Relaxed structures: K0.5Ag0.5NbO3/NaSbO3 on SrTiO3(001)

Each layer is strained to the substrate's lattice, and an alloy is one ordered cell. In a superlattice, the layers' middles were held while the interfaces relaxed.

A superlattice of the two layers (Ag6K5Na13Nb11O72Sb13), relaxed in r2SCAN:
120
Lattice="5.524 0 0 0 5.524 0 0 0 46.8061" pbc="T T T"
Nb 5.522 0.019 0.021
Sb 2.776 2.766 0.028
O 4.01 1.23 0.134
O 4.335 3.956 0.306
O 0.158 0.141 2.017
O 2.49 2.691 1.999
Ag 5.52 2.707 2.028
K 2.784 5.46 2.005
O 4.254 4.041 3.807
O 4.008 1.279 3.96
Nb 2.737 2.685 4.012
O 1.536 4.318 4.038
Nb 0.011 5.435 3.996
O 1.215 1.553 4.242
K 2.745 0.016 6.004
Ag 5.483 2.763 6.013
O 2.937 2.856 5.994
O 5.41 5.369 6.008
O 1.241 1.521 7.79
Nb 0 0 7.999
O 4.002 1.24 7.999
Nb 2.762 2.762 7.999
O 1.522 4.284 7.999
O 4.283 4.003 8.207
O 0.103 0.171 9.998
Ag 0.02 2.742 9.998
O 2.591 2.659 9.998
K 2.79 5.496 9.998
O 4.283 4.003 11.789
Nb 0 0 11.998
O 4.002 1.24 11.998
Nb 2.762 2.762 11.998
O 1.522 4.284 11.998
O 1.241 1.521 12.207
K 2.734 0.028 13.998
Ag 5.504 2.782 13.998
O 2.933 2.865 13.998
O 5.421 5.353 13.998
O 1.215 1.557 15.772
O 4.008 1.279 16.025
Nb 2.741 2.692 15.987
O 1.537 4.322 15.987
Nb 0.006 5.441 16.012
O 4.257 4.038 16.206
O 0.133 0.159 17.997
Ag 0.033 2.717 17.975
O 2.538 2.682 18.005
K 2.778 5.491 18
O 4.365 3.918 19.687
O 3.962 1.158 19.946
Nb 5.504 0.086 20.008
Nb 2.799 2.847 19.983
O 1.588 4.288 20.143
O 1.273 1.468 20.217
Na 2.749 0.164 21.944
Ag 0.036 2.842 21.916
O 3.13 2.775 21.956
O 5.192 5.357 21.963
O 1.185 1.591 23.537
O 1.671 4.404 23.629
Sb 2.788 2.772 23.894
Sb 0.022 5.503 23.895
O 3.936 1.159 24.16
O 4.378 3.936 24.282
O 0.485 0.146 25.808
Na 5.499 2.566 25.82
O 2.292 2.84 25.805
Na 2.81 5.349 25.787
O 3.933 1.172 27.374
O 4.368 3.933 27.376
Sb 2.77 2.759 27.718
Sb 0.005 5.523 27.718
O 1.604 4.348 28.048
O 1.172 1.585 28.068
Na 2.72 0.184 29.626
O 3.254 2.646 29.629
Na 0.047 2.949 29.628
O 5.039 5.404 29.628
O 1.167 1.585 31.193
O 1.595 4.347 31.193
Sb 0 0 31.538
Sb 2.762 2.762 31.538
O 3.929 1.177 31.883
O 4.357 3.939 31.883
O 0.491 0.118 33.447
Na 5.479 2.575 33.447
O 2.271 2.88 33.447
Na 2.807 5.337 33.447
O 3.929 1.177 35.01
O 4.357 3.939 35.01
Sb 0 0 35.355
Sb 2.762 2.762 35.355
O 1.167 1.585 35.7
O 1.595 4.347 35.7
Na 2.717 0.187 37.264
O 3.253 2.644 37.264
Na 0.045 2.949 37.264
O 5.033 5.406 37.264
O 1.169 1.585 38.822
O 1.596 4.348 38.829
Sb 0.001 0.002 39.169
Sb 2.763 2.762 39.172
O 3.931 1.178 39.52
O 4.358 3.94 39.516
O 0.491 0.131 41.076
Na 5.482 2.575 41.079
O 2.274 2.87 41.079
Na 2.809 5.339 41.088
O 4.362 3.934 42.637
O 3.922 1.167 42.685
Sb 2.761 2.764 42.99
Sb 0.007 5.518 42.979
O 1.165 1.593 43.34
O 1.608 4.359 43.313
Na 2.753 0.14 44.909
O 3.213 2.738 44.901
Na 0.035 2.906 44.942
O 5.155 5.405 44.897
O 1.277 1.497 46.557
O 1.554 4.289 46.628
